Relaxed structures: amorphous SiO2/HfO2 with an oxide layer of 50% Mo and 50% V

Each slab has the added oxide between SiO2 below and HfO2 above. Learned potentials melted, quenched and relaxed it. DFT then relaxed only its middle, for up to 12 steps.

A slab (Hf24Mo4O118Si24V4), relaxed in r2SCAN:
174
Lattice="10.5 0 0 0 10.5 0 0 0 31" pbc="T T F"
O 9.98 6.447 5.437
O 8.835 9.25 5.458
O 1.002 4.284 5.783
O 8.344 1.584 5.864
Si 9.176 7.733 6.075
O 4.013 0.08 6.239
O 3.7 4.014 6.2
O 8.813 4.104 6.178
O 5.351 8.254 6.231
O 2.123 1.965 6.304
Si 10.143 5.045 6.277
O 7.734 7.048 6.268
Si 8.335 0.041 6.387
O 6.27 3.27 6.449
Si 2.203 3.553 6.609
Si 7.845 2.907 6.7
O 1.362 9.98 6.662
O 6.756 10.362 6.726
O 5.545 5.747 6.819
Si 2.582 0.539 6.891
Si 6.294 7.138 6.949
Si 5.262 9.753 6.855
Si 5.084 4.227 7.017
O 10.095 8.07 7.372
O 9.394 0.018 7.642
Si 0.196 9.522 7.728
O 10.331 5.324 7.88
O 1.98 3.914 8.197
O 7.871 2.614 8.315
O 4.989 9.603 8.442
O 2.798 0.661 8.49
O 6.611 7.559 8.496
O 4.756 4.007 8.586
Si 0.583 4.335 8.926
O 10.26 2.956 9.099
O 0.914 9.46 9.176
Si 5.832 8.624 9.417
Si 8.775 2.658 9.658
Si 2.067 10.459 9.742
Si 4.338 4.127 10.123
O 4.785 7.805 10.328
O 0.689 5.018 10.383
O 6.727 9.554 10.395
O 1.319 1.104 10.555
O 8.793 1.307 10.569
O 3.39 5.371 10.601
O 3.676 2.754 10.713
O 8.326 3.84 10.691
O 3.1 9.749 10.753
O 5.691 4.33 10.989
Si 3.991 8.62 11.485
O 5.424 1.077 11.665
Si 6.295 10.219 11.823
Si 0.642 4.631 11.965
Si 1.255 1.512 12.098
Si 4.152 1.998 12.085
Si 3.208 5.979 12.119
Si 8.899 1.089 12.19
O 0.869 3.059 12.179
O 3.014 7.58 12.201
Si 8.398 4.001 12.32
O 5.15 9.229 12.46
O 7.725 0.007 12.58
Si 5.564 4.427 12.608
O 9.687 4.947 12.613
O 10.43 0.694 12.667
O 2.777 1.327 12.71
O 1.833 5.394 12.733
O 8.555 2.496 12.919
O 4.55 5.637 12.977
O 4.799 3.076 13.124
O 7.096 4.62 13.066
O 7.471 7.633 13.58
Mo 7.618 8.465 15.039
O 6.491 9.723 15.076
O 9.419 9.107 15.433
O 4.271 6.5 15.948
O 1.322 3.039 16.48
O 7.291 7.405 16.496
O 7.92 4.575 16.87
O 3.461 0.276 17.005
O 0.098 0.62 17.011
V 10.011 9.498 17.007
O 10.414 5.527 17.166
O 4.259 4.293 17.452
O 0.672 8.379 17.535
V 0.667 2.202 17.635
Mo 4.119 6.096 17.558
O 3.6 8.172 17.806
V 9.087 4.756 17.903
O 8.738 9.323 18.086
Mo 4.077 9.794 18.235
O 9.787 3.091 18.279
O 2.42 6.018 18.317
O 5.895 9.432 18.323
Hf 7.212 7.945 18.447
O 5.65 6.496 18.59
Hf 0.619 6.699 18.683
O 5.104 1.565 18.801
O 1.964 1.906 18.808
O 8.792 6.316 18.944
Hf 3.788 3.019 18.953
O 3.269 10.082 19.87
O 4.681 4.373 20.186
O 0.182 5.214 20.207
O 2.229 3.866 20.428
O 10.42 7.629 20.42
O 7.412 2.446 20.532
O 7.047 7.751 20.473
O 0.209 10.394 20.525
O 7.408 10.409 20.547
O 3.93 7.315 20.648
Hf 5.788 1.176 20.666
Hf 1.888 1.074 20.872
O 3.81 1.973 20.854
Hf 5.549 6.241 20.867
O 0.17 2.382 20.953
O 7.633 5.329 20.953
Hf 9.037 0.996 21.1
V 9.222 6.135 21.062
Mo 0.896 3.997 21.699
O 5.332 10.042 21.901
Hf 0.357 8.87 22.042
Hf 3.879 3.658 22.09
Hf 3.677 8.675 22.056
Hf 7.119 8.998 22.07
Hf 7.306 3.647 22.162
O 9.657 4.773 22.198
O 2.1 10.079 22.19
O 5.529 4.881 22.43
O 9.034 7.274 22.422
O 9.024 9.895 22.391
O 5.645 2.343 22.468
O 2.038 2.374 22.534
O 8.737 2.182 22.648
O 1.949 7.626 22.568
O 5.584 7.563 22.579
O 2.097 4.869 22.662
O 0.275 3.428 24.203
O 3.774 3.427 24.206
O 7.278 3.431 24.208
O 0.28 8.677 24.215
O 3.789 8.681 24.213
O 7.284 8.682 24.218
O 0.28 0.903 24.397
O 3.78 0.905 24.403
O 7.28 0.908 24.41
O 0.28 6.157 24.401
O 3.78 6.157 24.401
O 7.28 6.158 24.408
Hf 2.029 2.022 24.687
Hf 5.529 2.023 24.694
Hf 9.031 2.023 24.691
Hf 2.031 7.273 24.696
Hf 5.531 7.274 24.7
Hf 9.031 7.276 24.701
Hf 0.278 4.686 25.785
Hf 3.776 4.687 25.787
Hf 7.278 4.688 25.792
Hf 0.282 9.941 25.793
Hf 3.781 9.939 25.795
Hf 7.282 9.94 25.799
O 2.028 0.59 26.218
O 5.528 0.59 26.223
O 9.035 0.591 26.22
O 2.027 3.397 26.156
O 5.527 3.397 26.161
O 9.029 3.399 26.16
O 2.029 5.837 26.216
O 5.526 5.837 26.223
O 9.031 5.838 26.221
O 2.033 8.648 26.165
O 9.032 8.649 26.173
O 5.532 8.65 26.169

A slab (Hf24Mo4O118Si24V4), relaxed in r2SCAN:
174
Lattice="10.5 0 0 0 10.5 0 0 0 30" pbc="T T F"
O 6.786 10.088 5.074
O 1.712 0.873 5.202
O 9.535 0.22 5.279
O 4.285 0.281 5.267
O 4.627 8.132 5.333
O 7.779 2.079 5.633
O 3.583 2.873 5.625
O 4.343 5.45 5.58
O 2.183 6.984 5.648
Si 5.308 9.598 5.684
Si 8.001 0.454 5.811
Si 3.167 1.306 5.834
Si 0.483 0.132 6.013
Si 3.774 6.914 6.045
O 9.868 6.897 5.958
O 8.024 4.979 6.224
O 0.832 9.074 6.287
Si 4.42 4.039 6.408
Si 0.841 7.464 6.436
Si 7.532 3.424 6.557
O 5.934 3.531 6.615
Si 8.569 6.41 6.847
O 7.524 7.674 7.089
O 5.565 9.463 7.281
O 7.997 10.326 7.341
O 3.092 1.121 7.44
O 0.487 0.898 7.46
O 3.866 6.94 7.689
Si 7.041 9.083 7.843
O 8.294 2.97 7.908
O 3.903 4.361 7.923
O 1.005 6.893 7.96
Si 1.804 0.98 8.405
O 9.058 6.115 8.358
Si 3.947 5.738 8.796
Si 10.278 6.955 9.072
Si 8.066 2.329 9.341
O 2.121 10.194 9.367
O 6.884 1.248 9.455
O 1.598 2.175 9.463
O 9.829 8.471 9.539
O 6.922 9.107 9.45
O 9.484 1.662 9.745
O 4.657 10.441 9.701
O 5.208 5.351 9.801
O 2.845 6.228 9.93
O 10.456 3.991 10.074
Si 6.197 10.434 10.095
Si 0.262 2.439 10.319
O 7.639 3.573 10.263
O 0.151 6.383 10.536
Si 3.292 10.081 10.5
O 3.537 8.564 11.043
Si 9.928 9.063 11.075
Si 10.375 5.012 11.311
Si 3.156 7.017 11.345
O 8.917 10.319 11.273
O 4.322 3.33 11.435
Si 5.037 4.827 11.358
O 3.255 0.776 11.631
O 0.891 9.352 11.643
O 6.32 10.48 11.723
Si 7.729 3.848 11.848
O 0.408 2.185 11.928
O 8.985 4.836 12.115
O 4.25 6.06 12.07
O 6.395 4.66 12.209
O 9.479 8.015 12.306
V 7.844 0.587 12.418
Si 3.777 2.113 12.382
O 1.041 4.653 12.378
O 7.913 2.376 12.528
O 2.003 7.095 12.496
Si 1.073 3.175 13.051
O 2.581 2.71 13.284
Mo 0.608 7.998 13.271
O 4.856 1.682 13.557
O 8.08 10.448 13.828
O 0.048 6.806 14.32
O 1.068 9.344 14.43
O 0.348 3.192 14.502
O 7.08 3.463 14.998
V 4.734 1.231 15.252
O 3.227 8.066 15.49
O 6.096 0.269 15.593
O 3.33 0.35 15.627
V 2.281 9.294 15.788
O 2.54 3.368 16.099
O 4.853 2.549 16.316
Mo 0.753 3.458 16.334
O 8.91 10.139 16.32
Mo 7.478 3.547 16.629
O 9.229 3.694 16.599
Mo 7.407 10.364 17
O 0.858 4.991 17.206
O 3.98 5.218 17.243
O 1.507 9.027 17.24
O 0.68 1.986 17.279
O 6.744 5.035 17.254
O 6.701 8.793 17.31
O 7.1 1.812 17.373
V 3.802 3.685 17.473
O 5.099 3.393 18.823
O 2.596 3.496 18.843
O 7.758 0.004 18.948
O 5.282 0.042 19.112
O 5.171 7.02 19.106
O 10.404 7.091 19.054
O 10.422 10.497 19.105
O 2.446 0.104 19.175
O 7.655 3.529 19.209
O 2.397 7.014 19.153
O 7.649 7.022 19.191
O 0.081 3.536 19.309
Hf 1.02 5.416 19.343
Hf 1.147 8.783 19.344
Hf 1.022 1.672 19.424
Hf 6.44 5.366 19.36
Hf 6.298 8.677 19.44
Hf 6.382 1.773 19.474
Hf 3.787 0.028 20.621
Hf 3.722 3.52 20.65
Hf 3.748 6.991 20.601
Hf 9.037 7.069 20.635
Hf 9.053 10.477 20.641
Hf 9.072 3.559 20.666
O 4.897 5.175 20.747
O 10.106 1.722 20.917
O 4.887 1.843 20.868
O 10.13 5.355 20.875
O 4.853 8.76 20.874
O 10.167 8.781 20.897
O 2.339 5.187 21.01
O 2.361 8.79 21.048
O 7.592 8.842 21.049
O 7.594 1.677 21.063
O 2.329 1.882 21.052
O 7.606 5.28 21.082
O 3.49 0.027 22.745
O 8.74 0.024 22.744
O 3.49 3.53 22.746
O 8.742 3.526 22.743
O 3.491 7.028 22.745
O 8.74 7.024 22.743
O 0.962 0.027 22.941
O 6.211 0.025 22.939
O 0.962 3.526 22.942
O 6.213 3.525 22.94
O 0.963 7.027 22.94
O 6.211 7.025 22.939
Hf 2.075 1.777 23.229
Hf 7.325 1.775 23.225
Hf 2.075 5.278 23.229
Hf 7.326 5.275 23.226
Hf 2.076 8.777 23.228
Hf 7.325 8.776 23.226
Hf 4.739 0.024 24.33
Hf 9.989 0.024 24.33
Hf 4.74 3.525 24.331
Hf 9.988 3.525 24.329
Hf 4.739 7.025 24.329
Hf 9.988 7.024 24.329
O 3.441 1.778 24.703
O 8.691 1.778 24.701
O 3.441 5.282 24.705
O 8.691 5.277 24.702
O 3.442 8.778 24.704
O 5.884 8.774 24.749
O 8.691 8.776 24.701
O 0.633 1.775 24.753
O 5.884 1.775 24.752
O 0.632 5.276 24.751
O 5.884 5.274 24.751
O 0.633 8.776 24.753

A slab (Hf24Mo4O118Si24V4), relaxed in r2SCAN:
174
Lattice="10.5 0 0 0 10.5 0 0 0 30" pbc="T T F"
O 10.209 9.089 5.126
O 7.659 10.104 5.116
O 9.969 1.146 5.213
O 5.818 1.536 5.231
O 5.078 9.391 5.191
O 4.571 6.675 5.307
O 2.568 8.235 5.326
O 1.618 2.688 5.476
Si 9.177 10.267 5.646
Si 6.171 0 5.692
O 4.926 4.071 5.678
O 2.42 5.132 5.718
Si 4.148 8.184 5.78
Si 1.2 8.951 5.84
O 7.561 3.459 5.866
O 1.77 10.483 5.852
Si 0.911 1.338 5.982
Si 6.017 2.934 6.07
Si 4.015 5.354 6.095
Si 1.333 4.062 6.311
O 10.188 4.301 6.318
Si 8.727 3.839 6.955
O 0.701 8.116 7.144
O 6.209 0.022 7.322
O 9.097 10.41 7.287
O 4.386 8.223 7.403
O 0.667 1.459 7.582
O 5.759 2.565 7.641
O 4.184 5.686 7.704
O 1.819 3.884 7.833
O 8.077 5.046 7.816
O 8.884 2.545 7.928
Si 9.695 1.157 8.172
Si 5.887 1.155 8.432
Si 4.749 7.035 8.463
O 6.361 6.863 8.674
Si 0.97 7.788 8.679
O 1.318 6.223 8.904
O 2.193 8.788 9.069
O 4.529 0.76 9.211
Si 1.663 4.67 9.198
Si 7.353 5.644 9.166
O 7.026 1.311 9.576
O 9.87 0.756 9.705
O 10.309 8.199 9.739
O 4.122 7.392 9.944
O 0.494 3.914 10.04
O 3.023 4.467 10.023
O 8.646 6.061 10.089
O 6.445 4.746 10.173
Si 2.979 8.449 10.441
Si 4.218 0.708 10.801
O 3.54 9.785 11.142
Si 7.001 1.438 11.203
O 3.287 1.979 11.152
Si 9.819 0.699 11.309
Si 0.216 8.305 11.316
Si 3.282 3.597 11.361
O 1.803 7.871 11.447
Si 0.436 3.584 11.63
O 5.589 0.796 11.668
Si 8.961 5.912 11.664
O 8.275 0.632 11.764
O 7.147 2.932 11.773
Si 6.33 4.346 11.822
O 0.038 9.836 11.831
O 0.001 2.047 11.908
O 4.69 4.12 11.88
O 9.762 7.26 12.139
O 9.859 4.658 12.184
O 1.924 3.827 12.273
O 7.478 5.635 12.339
O 7.917 9.229 13.601
O 6.162 4.349 13.679
O 6.163 7.001 14.239
V 6.945 5.634 14.402
O 8.829 5.843 14.689
O 1.025 5.193 15.084
O 1.042 7.858 15.058
Mo 8.238 9.589 15.199
O 9.444 0.412 15.272
O 3.031 2.899 15.583
Mo 10.233 6.527 15.557
O 9.071 8.164 15.905
O 3.725 9.134 15.872
O 5.67 2.31 15.971
O 0.278 2.688 15.975
V 1.556 3.776 15.97
O 3.845 5.888 16.075
O 6.669 9.972 16.064
O 6.511 5.284 16.237
V 2.124 8.693 16.197
V 4.331 2.476 16.769
O 1.356 10.148 16.753
Hf 10.433 0.994 17.038
Mo 5.099 5.841 17.195
O 10.097 6.127 17.171
Hf 5.183 9.592 17.323
O 5.505 7.585 17.426
O 2.217 7.688 17.495
O 4.031 0.907 17.606
O 1.749 4.126 17.576
O 8.197 3.699 17.705
O 4.436 3.919 17.784
O 8.835 0.468 17.949
O 0.882 1.597 18.84
O 6.422 5.383 19.009
O 3.989 6.052 19
O 3.938 9.26 19.038
O 6.409 9.86 19.007
O 6.387 2.405 19.313
Mo 7.706 4.054 19.273
Hf 2.731 0.5 19.429
Hf 2.768 4.37 19.404
O 1.457 5.977 19.444
O 1.414 9.341 19.4
Hf 7.764 0.826 19.588
Hf 2.651 7.664 19.583
O 3.287 2.439 19.682
O 9.007 5.095 19.939
O 8.802 2.608 20.104
O 9.506 7.677 20.513
O 9.392 0.334 20.731
Hf 0.162 2.129 20.703
Hf 0.032 6.029 20.812
Hf 5.431 5.969 20.785
Hf 5.401 9.309 20.753
O 4.178 0.512 20.883
Hf 5.053 2.463 20.857
Hf 0.064 9.254 20.861
O 1.147 3.953 20.992
O 4.099 4.35 20.973
O 4.126 7.626 20.982
O 6.613 7.609 21.244
O 6.667 0.536 21.312
O 1.475 0.631 21.253
O 6.623 4.121 21.261
O 1.453 7.618 21.331
O 0.24 2.336 22.905
O 5.49 2.339 22.909
O 0.245 5.839 22.907
O 5.493 5.837 22.908
O 0.243 9.341 22.907
O 5.493 9.34 22.909
O 2.768 2.338 23.107
O 8.019 2.337 23.104
O 2.772 5.837 23.105
O 8.021 5.838 23.102
O 2.771 9.338 23.105
O 8.02 9.338 23.111
Hf 1.657 0.587 23.39
Hf 6.908 0.588 23.394
Hf 1.658 4.088 23.392
Hf 6.907 4.088 23.391
Hf 1.66 7.587 23.391
Hf 6.909 7.587 23.393
Hf 4.243 2.337 24.496
Hf 9.495 2.336 24.492
Hf 4.245 5.836 24.495
Hf 9.494 5.836 24.492
Hf 4.245 9.338 24.494
Hf 9.497 9.336 24.496
O 0.293 0.589 24.864
O 3.1 0.588 24.918
O 5.541 0.589 24.867
O 8.351 0.589 24.92
O 0.29 4.087 24.862
O 3.099 4.088 24.92
O 5.541 4.086 24.865
O 8.349 4.088 24.915
O 0.292 7.589 24.863
O 3.101 7.588 24.917
O 5.542 7.586 24.865
O 8.351 7.585 24.919

A slab (Hf24Mo4O118Si24V4), relaxed in r2SCAN:
174
Lattice="10.5 0 0 0 10.5 0 0 0 31" pbc="T T F"
O 7.376 3.233 5.247
O 6.539 0.26 5.655
Si 7.037 1.801 6.032
O 9.09 5.178 6.147
O 6.461 5.6 6.201
Si 7.638 4.477 6.288
O 8.537 1.467 6.56
O 10.352 9.984 6.617
O 4.227 7.091 6.661
O 6.605 8.215 6.72
O 0.634 2.072 6.84
O 5.668 2.308 6.772
O 10.481 7.232 6.875
Si 6.073 9.755 6.872
Si 5.798 6.813 7.03
O 4.453 9.65 7.009
Si 9.944 0.983 7.146
O 2.06 8.692 7.142
O 3.15 3.108 7.237
O 0.946 4.693 7.249
Si 10.15 5.696 7.272
Si 0.469 8.68 7.392
Si 3.575 8.362 7.478
Si 1.544 3.213 7.578
O 7.687 3.846 7.786
Si 4.573 2.698 7.898
O 6.627 10.364 8.287
O 5.784 6.479 8.637
O 9.738 0.863 8.747
O 5.279 3.87 8.812
O 9.519 5.755 8.766
O 4.537 1.378 8.854
O 0.088 8.867 8.974
O 3.736 7.984 9.068
O 1.504 2.949 9.166
Si 6.876 3.673 9.17
Si 5.978 0.838 9.419
O 6.956 2.117 9.692
Si 10.496 10.304 9.743
Si 4.773 6.978 9.809
O 1.468 0.466 10.08
O 7.445 4.748 10.195
Si 8.754 5.759 10.22
Si 1.687 2.026 10.466
O 3.97 5.816 10.623
O 8.411 7.237 10.669
O 5.726 0.037 10.79
O 1.736 7.931 10.879
O 5.519 7.869 10.925
O 9.799 10.197 11.195
O 3.066 2.183 11.337
O 9.652 4.963 11.328
O 0.465 2.592 11.373
O 1.682 4.884 11.684
Si 5.24 9.27 11.651
Si 0.297 4.099 11.965
Si 3.156 5.456 11.978
O 3.665 9.395 12.084
V 2.262 8.325 12.295
Si 3.511 2.67 12.826
O 3.91 4.254 12.788
Si 10.134 10.129 12.771
O 2.958 6.799 12.916
O 6.099 9.252 13.017
O 0.873 9.112 13.113
O 4.799 1.877 13.426
O 0.015 1.023 13.486
O 8.739 9.696 13.455
O 0.05 3.733 13.555
O 2.291 2.37 13.856
O 7.04 3.195 13.957
O 8.444 5.85 13.956
Si 7.244 9.764 13.972
Si 0.688 2.335 14.117
Si 5.984 2.061 14.519
O 6.838 0.678 14.644
Mo 7.569 4.744 14.868
O 7.339 8.596 15.176
O 6.18 5.559 15.422
O 0.441 2.246 15.726
O 5.448 2.566 15.975
O 4.555 10.001 16.171
O 8.463 4.249 16.426
Mo 7.823 8.271 16.865
O 9.482 9.442 16.858
O 1.911 9.821 17.027
O 8.785 6.912 17.145
O 2.674 3.303 17.156
O 8.407 1.643 17.26
Hf 1.053 2.335 17.531
O 4.139 5.492 17.469
O 6.209 7.442 17.489
Hf 4.546 3.346 17.585
Mo 3.618 10.034 17.557
V 8.767 0.205 17.951
O 7.283 9.653 18.05
Hf 8.19 3.591 18.237
O 6.42 4.703 18.245
O 0.85 7.472 18.154
O 3.756 1.225 18.294
V 5.447 6.105 18.251
V 0.583 9.083 18.337
O 0.048 0.653 18.456
O 10.141 3.247 18.575
O 4.26 8.791 18.693
O 6.482 2.184 18.755
O 9.617 8.772 19.381
O 4.31 3.643 19.612
O 1.7 9.555 19.608
O 8.847 5.408 19.67
O 8.455 0.495 19.833
O 1.651 2.283 19.886
O 1.394 5.508 19.919
O 5.137 6.466 19.973
Hf 10.37 6.688 19.993
O 5.255 0.205 20.29
Hf 10.169 1.812 20.348
Mo 6.644 1.404 20.427
O 8.261 2.863 20.397
Hf 3.493 1.794 20.463
Hf 5.129 8.501 20.546
O 7.062 8.485 21.095
O 5.792 2.623 21.355
Hf 4.87 4.646 21.394
Hf 8.76 9.447 21.386
Hf 1.643 4.348 21.493
Hf 8.637 4.514 21.513
O 0.002 8.212 21.532
O 3.494 8.338 21.543
Hf 1.797 9.299 21.612
O 10.404 3.243 21.687
O 10.387 0.37 21.779
O 3.3 3.187 21.846
O 2.97 0.487 21.855
O 7.346 0.558 21.933
O 6.798 5.292 21.892
O 10.264 5.724 21.918
O 3.282 5.667 21.979
O 1.594 4.475 23.603
O 5.088 4.476 23.602
O 8.591 4.48 23.597
O 1.588 9.726 23.6
O 5.097 9.727 23.598
O 8.587 9.728 23.601
O 1.59 1.751 23.8
O 5.093 1.751 23.794
O 8.591 1.756 23.785
O 1.593 7.001 23.796
O 5.091 7.003 23.792
O 8.59 7.003 23.793
Hf 3.34 0.638 24.083
Hf 6.843 0.636 24.083
Hf 10.338 0.638 24.084
Hf 3.342 5.886 24.088
Hf 6.84 5.888 24.083
Hf 10.341 5.889 24.083
Hf 1.591 3.224 25.188
Hf 5.093 3.22 25.185
Hf 8.591 3.222 25.179
Hf 1.591 8.472 25.183
Hf 5.092 8.472 25.183
Hf 8.59 8.473 25.184
O 3.342 2.073 25.611
O 6.845 2.071 25.608
O 10.336 2.074 25.61
O 3.34 4.514 25.562
O 6.839 4.513 25.553
O 10.339 4.516 25.555
O 3.343 7.324 25.611
O 6.839 7.322 25.61
O 10.341 7.324 25.609
O 3.341 9.765 25.552
O 6.84 9.764 25.559
O 10.336 9.765 25.556

A slab (Hf24Mo4O118Si24V4), relaxed in r2SCAN:
174
Lattice="10.5 0 0 0 10.5 0 0 0 31" pbc="T T F"
O 6.931 1.698 5.492
O 6.355 4.455 5.722
O 7.755 9.486 5.717
O 8.863 3.273 5.841
O 6.727 7.056 5.992
Si 7.271 3.165 6.136
O 9.401 7.14 6.08
Si 6.895 0.259 6.294
O 0.881 2.665 6.33
O 5.298 10.439 6.296
O 4.234 6.1 6.407
Si 8.002 7.991 6.378
Si 5.842 5.8 6.537
O 1.516 6.285 6.545
O 3.029 1.208 6.914
O 3.01 3.944 6.937
Si 10.006 3.238 6.979
Si 2.876 5.554 7.13
Si 10.464 6.344 7.086
Si 2.219 2.569 7.248
O 10.113 4.796 7.425
Si 4.367 0.51 7.5
O 7.133 3.147 7.749
O 7.339 0.576 7.853
O 8.03 8.326 7.963
O 6.109 5.636 8.124
O 9.803 2.257 8.297
O 5.075 1.674 8.402
O 10.271 7.116 8.509
O 4.183 9.731 8.462
Si 6.678 1.872 8.62
O 2.779 5.827 8.73
O 1.797 2.549 8.828
Si 8.895 7.682 9.168
Si 0.341 2.459 9.541
Si 6.401 6.29 9.579
O 5.693 7.789 9.667
O 7.995 6.49 9.775
Si 4.533 8.958 9.862
O 6.888 1.733 10.206
Si 2.773 6.389 10.25
O 3.238 7.977 10.275
O 0.109 3.805 10.429
O 9.284 8.644 10.394
O 0.182 1.166 10.463
O 6.075 5.115 10.649
O 4.983 10.327 10.77
O 4.675 2.756 11.048
O 1.312 6.114 10.955
Si 5.583 1.362 11.147
O 3.637 5.311 11.094
Si 4.88 4.346 11.446
Si 0.674 4.76 11.602
Si 0.095 0.783 12.02
Si 9.106 8.804 11.988
O 5.107 7.84 12.217
O 9.306 10.358 12.29
O 1.535 0.083 12.362
O 7.752 8.144 12.534
O 1.615 3.916 12.639
O 9.968 5.288 12.634
O 6.125 1.346 12.672
O 10.302 8.072 12.851
O 10.36 2.071 12.955
O 5.149 4.389 13.033
Mo 6.126 7.99 13.534
O 4.053 0.177 13.599
Si 2.444 0.264 13.7
Si 1.021 2.872 13.758
Mo 10.424 6.582 13.902
Si 5.579 0.613 14.009
O 6.454 9.738 14.132
O 2.147 1.776 14.194
O 6.533 6.301 14.206
O 1.556 6.404 14.168
Si 5.536 4.994 14.474
O 4.649 8.062 14.723
O 2.038 9.522 14.669
O 0.477 3.456 15.147
O 4.235 5.507 15.285
O 5.685 1.422 15.389
O 6.293 3.908 15.379
O 9.601 6.698 15.458
V 3.303 8.685 15.6
O 9.321 9.339 16.039
O 2.69 7.38 16.357
O 2.834 3.07 16.538
V 1.278 2.668 16.644
O 3.934 9.758 16.733
Mo 5.763 2.726 16.825
O 1.382 0.925 17.004
V 9.455 8.041 16.96
Mo 3.821 5.766 17.157
O 4.959 4.283 17.547
O 7.201 2.622 17.733
O 4.634 1.712 17.839
O 2.326 5.34 17.75
O 0.399 8.137 17.887
O 8.079 7.911 17.96
Hf 2.967 0.475 18.063
O 0.669 3.266 18.074
O 4.541 6.999 18.17
O 2.779 9.501 19.411
O 2.625 1.575 19.741
O 9.529 1.616 19.888
O 9.575 6.82 19.903
O 2.47 6.971 19.938
O 6.025 9.125 19.852
O 9.491 9.339 19.858
O 6.041 1.55 20.025
O 6.086 4.069 19.95
O 9.397 4.082 19.974
Hf 0.686 8.081 19.978
O 2.652 4.033 20.067
Hf 7.851 8.133 20.097
Hf 7.774 2.83 20.219
Hf 0.683 3.02 20.167
O 6.054 6.567 20.213
Hf 4.291 8.043 20.165
Hf 4.385 2.969 20.303
Hf 9.571 0.238 21.339
Hf 6.051 0.118 21.391
Hf 2.546 0.276 21.386
V 6.12 5.362 21.418
Hf 9.505 5.545 21.419
Hf 2.506 5.582 21.416
O 0.913 9.613 21.381
O 0.754 4.417 21.618
O 4.22 9.626 21.552
O 7.801 9.626 21.593
O 7.625 4.411 21.711
O 4.519 4.503 21.704
O 0.851 1.657 21.777
O 0.755 6.91 21.823
O 7.843 6.905 21.839
O 4.201 1.715 21.858
O 7.84 1.665 21.856
O 4.164 6.971 21.858
O 2.535 0.506 23.502
O 6.038 0.507 23.501
O 9.534 0.501 23.499
O 2.53 5.755 23.5
O 6.036 5.758 23.497
O 9.539 5.75 23.498
O 2.536 3.032 23.69
O 6.035 3.033 23.688
O 9.535 3.026 23.694
O 2.536 8.281 23.691
O 6.035 8.283 23.689
O 9.537 8.278 23.691
Hf 0.786 1.913 23.983
Hf 4.285 1.916 23.983
Hf 7.784 1.913 23.984
Hf 0.785 7.161 23.984
Hf 4.284 7.167 23.98
Hf 7.784 7.165 23.978
Hf 2.535 4.499 25.082
Hf 6.036 4.5 25.079
Hf 9.536 4.498 25.082
Hf 2.536 9.748 25.083
Hf 6.036 9.75 25.082
Hf 9.536 9.747 25.082
O 4.284 5.791 25.45
O 7.785 5.792 25.45
O 0.783 0.538 25.454
O 4.286 0.541 25.453
O 7.786 0.54 25.458
O 0.787 3.348 25.509
O 4.286 3.35 25.508
O 7.782 3.351 25.509
O 0.783 5.789 25.458
O 0.786 8.598 25.51
O 4.287 8.599 25.51
O 7.784 8.599 25.505
